Relaxed structures: P63/mmc Ti(0001) on F-43m AlSb(100)

15 cells of Ti(0001) on 6 of AlSb(100), with [11-20] along [01-1]; the film is strained by +3.1% and −0.8% in the plane and −1.0% along its normal. The learned potential PET-MAD placed the film on the substrate, for up to three pairs of terminations. DFT then relaxed up to 6 Å on each side of the interface, with the rest of the substrate held and the rest of the film rigid, and the same atoms of each slab alone.

The interface (Al48Sb48Ti75), relaxed in r2SCAN+rVV10:
171
Lattice="0 8.7189 0 -13.0783 -4.3594 0 0 0 46.08" pbc="T T F"
Sb -11.163 0.012 6.573
Sb -6.259 0.012 6.579
Sb -2.444 0.012 6.573
Sb -10.618 4.371 6.579
Sb -6.804 4.372 6.573
Sb -1.899 4.371 6.579
Al -13.071 -4.32 7.311
Al -8.712 0.039 7.311
Al -4.352 4.399 7.311
Al -10.882 -2.166 8.159
Al -6.535 -2.17 8.159
Al -10.895 2.189 8.159
Al -6.523 2.194 8.159
Al -2.176 2.189 8.159
Al -2.163 6.553 8.159
Sb -13.068 -2.216 9.75
Sb -8.709 -2.142 9.756
Sb -8.709 2.143 9.75
Sb -13.069 2.217 9.756
Sb -4.35 2.217 9.756
Sb -4.349 6.503 9.75
Al -8.719 0 11.289
Al -4.359 0 11.289
Al 0 0 11.289
Al -8.719 4.359 11.289
Al -4.359 4.359 11.289
Al 0 4.359 11.289
Sb -10.899 0 12.83
Sb -6.539 0 12.83
Sb -2.18 0 12.83
Sb -10.899 4.359 12.83
Sb -6.539 4.359 12.83
Sb -2.18 4.359 12.83
Al -10.899 -2.18 14.371
Al -6.539 -2.18 14.371
Al -10.899 2.18 14.371
Al -6.539 2.18 14.371
Al -2.18 2.18 14.371
Al -2.18 6.539 14.371
Sb -8.719 -2.18 15.913
Sb -8.719 2.18 15.913
Sb -4.359 2.18 15.913
Sb 0 2.18 15.913
Sb -4.359 6.539 15.913
Sb 0 6.539 15.913
Al -8.719 0 17.454
Al -4.359 0 17.454
Al 0 0 17.454
Al -8.719 4.359 17.454
Al -4.359 4.359 17.454
Al 0 4.359 17.454
Sb -10.899 0 18.995
Sb -6.539 0 18.995
Sb -2.18 0 18.995
Sb -10.899 4.359 18.995
Sb -6.539 4.359 18.995
Sb -2.18 4.359 18.995
Al -10.899 -2.18 20.537
Al -6.539 -2.18 20.537
Al -10.899 2.18 20.537
Al -6.539 2.18 20.537
Al -2.18 2.18 20.537
Al -2.18 6.539 20.537
Sb -8.719 -2.18 22.078
Sb -8.719 2.18 22.078
Sb -4.359 2.18 22.078
Sb 0 2.18 22.078
Sb -4.359 6.539 22.078
Sb 0 6.539 22.078
Al -8.719 0 23.619
Al -4.359 0 23.619
Al 0 0 23.619
Al -8.719 4.359 23.619
Al -4.359 4.359 23.619
Al 0 4.359 23.619
Sb -2.192 0.001 25.129
Sb -2.167 4.268 25.138
Sb -10.929 4.4 25.12
Sb -6.534 4.356 25.141
Sb -6.527 -0.057 25.176
Sb -10.881 0.007 25.244
Al -2.205 6.501 26.607
Al -6.721 2.166 26.692
Al -10.937 2.263 26.703
Al -10.725 -2.215 26.769
Al -6.745 -2.242 26.809
Al -2.224 2.116 26.801
Sb -4.343 6.293 28.228
Sb -13.031 -2.291 28.277
Sb -4.519 2.48 28.268
Sb -8.855 3 28.262
Sb -0.056 6.858 28.269
Al -8.82 -2.836 28.388
Al -3.127 0.029 28.586
Al -1.486 4.426 28.558
Sb -7.791 -0.151 28.653
Ti -11.568 0.052 30.304
Ti -6.383 5.969 30.285
Ti -0.895 0.073 30.383
Ti -3.637 4.408 30.389
Ti -11.286 -2.832 30.496
Ti -11.285 2.9 30.492
Ti -6.249 3.003 30.497
Ti -5.914 0.103 30.599
Ti -8.875 1.456 30.681
Ti -8.881 4.411 30.664
Ti -8.891 -1.462 30.808
Ti -3.439 1.507 30.765
Ti -1.003 3.026 30.774
Ti -1.018 5.851 30.77
Ti -3.502 7.351 30.786
Ti -12.262 -1.36 32.738
Ti -12.297 1.45 32.736
Ti -12.324 4.399 32.664
Ti -7.115 4.502 32.72
Ti -4.607 5.832 32.703
Ti -7.027 -1.359 32.773
Ti -9.858 0.076 32.798
Ti -1.767 1.436 32.845
Ti -7.111 1.522 32.76
Ti -4.536 2.995 32.757
Ti -2.087 4.439 32.842
Ti -1.786 7.413 32.847
Ti -9.782 -2.91 32.898
Ti -4.513 0.106 32.916
Ti -9.741 2.961 32.852
Ti -11.388 -2.839 35.087
Ti -8.773 -1.386 35.087
Ti -11.388 0.067 35.087
Ti -6.157 0.067 35.087
Ti -0.926 0.067 35.087
Ti -8.773 1.52 35.087
Ti -3.541 1.52 35.087
Ti -11.388 2.974 35.087
Ti -6.157 2.974 35.087
Ti -0.926 2.974 35.087
Ti -8.773 4.427 35.087
Ti -3.541 4.427 35.087
Ti -6.157 5.88 35.087
Ti -0.926 5.88 35.087
Ti -3.541 7.333 35.087
Ti -9.757 -2.84 37.427
Ti -12.372 -1.386 37.427
Ti -7.141 -1.386 37.427
Ti -9.757 0.067 37.427
Ti -4.525 0.067 37.427
Ti -12.372 1.52 37.427
Ti -7.141 1.52 37.427
Ti -1.909 1.52 37.427
Ti -9.757 2.973 37.427
Ti -4.525 2.973 37.427
Ti -12.372 4.426 37.427
Ti -7.141 4.426 37.427
Ti -1.909 4.426 37.427
Ti -4.525 5.879 37.427
Ti -1.909 7.332 37.427
Ti -11.441 -2.845 39.578
Ti -8.825 -1.392 39.578
Ti -11.441 0.061 39.578
Ti -6.209 0.061 39.578
Ti -0.978 0.061 39.578
Ti -8.825 1.514 39.578
Ti -3.594 1.514 39.578
Ti -11.441 2.967 39.578
Ti -6.209 2.967 39.578
Ti -0.978 2.967 39.578
Ti -8.825 4.421 39.578
Ti -3.594 4.421 39.578
Ti -6.209 5.874 39.578
Ti -0.978 5.874 39.578
Ti -3.594 7.327 39.578

The strained slab of P63/mmc Ti(0001) alone (Ti75), relaxed in r2SCAN+rVV10:
75
Lattice="0 8.7189 0 -13.0783 -4.3594 0 0 0 22.4" pbc="T T F"
Ti -11.407 -2.844 6.733
Ti -8.789 -1.392 6.74
Ti -11.406 0.061 6.739
Ti -6.175 0.059 6.74
Ti -0.943 0.062 6.738
Ti -8.792 1.514 6.733
Ti -3.558 1.514 6.732
Ti -11.404 2.967 6.741
Ti -6.172 2.967 6.741
Ti -0.942 2.966 6.741
Ti -8.787 4.418 6.74
Ti -3.557 4.421 6.74
Ti -6.177 5.873 6.733
Ti -0.943 5.875 6.731
Ti -3.559 7.327 6.74
Ti -9.726 -2.847 8.869
Ti -12.336 -1.395 8.872
Ti -7.106 -1.396 8.872
Ti -9.722 0.062 8.871
Ti -4.49 0.064 8.871
Ti -12.343 1.513 8.87
Ti -7.111 1.513 8.87
Ti -1.88 1.513 8.871
Ti -9.722 2.964 8.873
Ti -4.487 2.964 8.871
Ti -12.338 4.423 8.87
Ti -7.105 4.422 8.873
Ti -1.873 4.424 8.871
Ti -4.497 5.873 8.87
Ti -1.874 7.323 8.87
Ti -11.363 -2.846 11.202
Ti -8.748 -1.393 11.202
Ti -11.363 0.061 11.202
Ti -6.132 0.061 11.202
Ti -0.901 0.061 11.202
Ti -8.748 1.514 11.202
Ti -3.516 1.514 11.202
Ti -11.363 2.967 11.202
Ti -6.132 2.967 11.202
Ti -0.901 2.967 11.202
Ti -8.748 4.42 11.202
Ti -3.516 4.42 11.202
Ti -6.132 5.873 11.202
Ti -0.901 5.873 11.202
Ti -3.516 7.326 11.202
Ti -9.732 -2.846 13.542
Ti -12.347 -1.393 13.542
Ti -7.116 -1.393 13.542
Ti -9.732 0.06 13.542
Ti -4.5 0.06 13.542
Ti -12.347 1.513 13.542
Ti -7.116 1.513 13.542
Ti -1.885 1.513 13.542
Ti -9.732 2.966 13.542
Ti -4.5 2.966 13.542
Ti -12.347 4.419 13.542
Ti -7.116 4.42 13.542
Ti -1.885 4.42 13.542
Ti -4.5 5.873 13.542
Ti -1.885 7.326 13.542
Ti -11.416 -2.852 15.693
Ti -8.8 -1.399 15.693
Ti -11.416 0.054 15.693
Ti -6.185 0.054 15.693
Ti -0.953 0.054 15.693
Ti -8.8 1.508 15.693
Ti -3.569 1.508 15.693
Ti -11.416 2.961 15.693
Ti -6.185 2.961 15.693
Ti -0.953 2.961 15.693
Ti -8.8 4.414 15.693
Ti -3.569 4.414 15.693
Ti -6.185 5.867 15.693
Ti -0.953 5.867 15.693
Ti -3.569 7.32 15.693

The interface (Al48Sb48Ti75), relaxed in r2SCAN+rVV10:
171
Lattice="0 8.7189 0 -13.0783 -4.3594 0 0 0 48" pbc="T T F"
Sb -10.994 0.003 6.609
Sb -2.275 0.003 6.609
Sb -6.635 4.363 6.609
Al -10.886 -1.546 8.623
Al -10.882 1.557 8.617
Al -2.163 1.557 8.617
Al -6.527 2.814 8.623
Al -6.522 5.917 8.617
Al -2.167 7.173 8.623
Sb -13.065 -2.179 10.018
Sb -8.702 -2.163 10.012
Sb -13.061 2.196 10.012
Sb -8.706 2.181 10.018
Sb -4.342 2.196 10.012
Sb -4.346 6.54 10.018
Al -13.058 -4.353 11.575
Al -8.699 0.006 11.575
Al -4.381 0.01 11.563
Al -8.741 4.369 11.563
Al -4.339 4.366 11.575
Al -0.022 4.369 11.563
Sb -10.899 0 13.103
Sb -6.539 0 13.103
Sb -2.18 0 13.103
Sb -10.899 4.359 13.103
Sb -6.539 4.359 13.103
Sb -2.18 4.359 13.103
Al -10.899 -2.18 14.644
Al -6.539 -2.18 14.644
Al -10.899 2.18 14.644
Al -6.539 2.18 14.644
Al -2.18 2.18 14.644
Al -2.18 6.539 14.644
Sb -8.719 -2.18 16.186
Sb -8.719 2.18 16.186
Sb -4.359 2.18 16.186
Sb 0 2.18 16.186
Sb -4.359 6.539 16.186
Sb 0 6.539 16.186
Al -8.719 0 17.727
Al -4.359 0 17.727
Al 0 0 17.727
Al -8.719 4.359 17.727
Al -4.359 4.359 17.727
Al 0 4.359 17.727
Sb -10.899 0 19.268
Sb -6.539 0 19.268
Sb -2.18 0 19.268
Sb -10.899 4.359 19.268
Sb -6.539 4.359 19.268
Sb -2.18 4.359 19.268
Al -10.899 -2.18 20.809
Al -6.539 -2.18 20.809
Al -10.899 2.18 20.809
Al -6.539 2.18 20.809
Al -2.18 2.18 20.809
Al -2.18 6.539 20.809
Sb -8.719 -2.18 22.351
Sb -8.719 2.18 22.351
Sb -4.359 2.18 22.351
Sb 0 2.18 22.351
Sb -4.359 6.539 22.351
Sb 0 6.539 22.351
Al -8.719 0 23.892
Al -4.359 0 23.892
Al 0 0 23.892
Al -8.719 4.359 23.892
Al -4.359 4.359 23.892
Al 0 4.359 23.892
Sb -10.899 0 25.433
Sb -6.539 0 25.433
Sb -2.18 0 25.433
Sb -10.899 4.359 25.433
Sb -6.539 4.359 25.433
Sb -2.18 4.359 25.433
Al -6.63 -2.119 26.946
Al -2.123 2.179 26.927
Al -2.046 6.486 26.94
Al -10.926 -2.189 26.982
Al -6.512 2.167 27.019
Al -10.9 2.192 27.076
Sb -4.325 6.644 28.257
Sb -8.774 -1.904 28.526
Sb -4.22 1.822 28.503
Sb -0.035 1.996 28.516
Sb -8.632 2.455 28.592
Sb -0.054 6.309 28.694
Al -3.418 -0.266 30.165
Al -0.655 -0.129 30.162
Al -8.842 0.303 30.208
Al -8.356 4.757 30.206
Al -0.375 3.979 30.281
Sb -3.335 3.722 30.476
Al -5.301 5.647 30.499
Sb -6.194 -0.236 30.599
Sb -10.977 4.188 30.596
Ti -2.066 6.075 32.25
Ti -4.604 1.699 32.318
Ti -12.446 -2.617 32.39
Ti -9.871 1.922 32.418
Ti -7.158 3.367 32.395
Ti -7.135 6.217 32.436
Ti -9.873 -1.086 32.495
Ti -1.993 0.244 32.531
Ti -4.53 -1.214 32.625
Ti -12.558 3.216 32.595
Ti -1.797 3.163 32.645
Ti -12.376 0.285 32.692
Ti -7.432 0.479 32.817
Ti -4.607 4.652 32.81
Ti -9.616 4.763 32.812
Ti -10.816 -2.485 34.748
Ti -10.605 0.407 34.73
Ti -0.276 0.404 34.743
Ti -3.011 1.744 34.693
Ti -5.553 3.049 34.739
Ti -0.389 6.133 34.702
Ti -2.813 7.497 34.733
Ti -8.204 -1.219 34.772
Ti -5.446 0.323 34.754
Ti -8.251 1.986 34.772
Ti -10.819 3.202 34.782
Ti -0.193 3.169 34.81
Ti -7.91 4.712 34.807
Ti -2.79 4.714 34.753
Ti -5.566 6.183 34.847
Ti -12.419 -2.579 37.051
Ti -9.804 -1.126 37.051
Ti -4.572 -1.126 37.051
Ti -12.419 0.327 37.051
Ti -7.188 0.327 37.051
Ti -1.957 0.327 37.051
Ti -9.804 1.78 37.051
Ti -4.572 1.78 37.051
Ti -12.419 3.234 37.051
Ti -7.188 3.234 37.051
Ti -1.957 3.234 37.051
Ti -9.804 4.687 37.051
Ti -4.572 4.687 37.051
Ti -7.188 6.14 37.051
Ti -1.957 6.14 37.051
Ti -10.788 -2.58 39.391
Ti -8.172 -1.127 39.391
Ti -10.788 0.327 39.391
Ti -5.556 0.327 39.391
Ti -0.325 0.327 39.391
Ti -8.172 1.78 39.391
Ti -2.941 1.78 39.391
Ti -10.788 3.233 39.391
Ti -5.556 3.233 39.391
Ti -0.325 3.233 39.391
Ti -8.172 4.686 39.391
Ti -2.941 4.686 39.391
Ti -5.556 6.139 39.391
Ti -0.325 6.139 39.391
Ti -2.941 7.592 39.391
Ti -12.472 -2.585 41.542
Ti -9.856 -1.132 41.542
Ti -4.625 -1.132 41.542
Ti -12.472 0.321 41.542
Ti -7.241 0.321 41.542
Ti -2.009 0.321 41.542
Ti -9.856 1.774 41.542
Ti -4.625 1.774 41.542
Ti -12.472 3.227 41.542
Ti -7.241 3.227 41.542
Ti -2.009 3.227 41.542
Ti -9.856 4.681 41.542
Ti -4.625 4.681 41.542
Ti -7.241 6.134 41.542
Ti -2.009 6.134 41.542
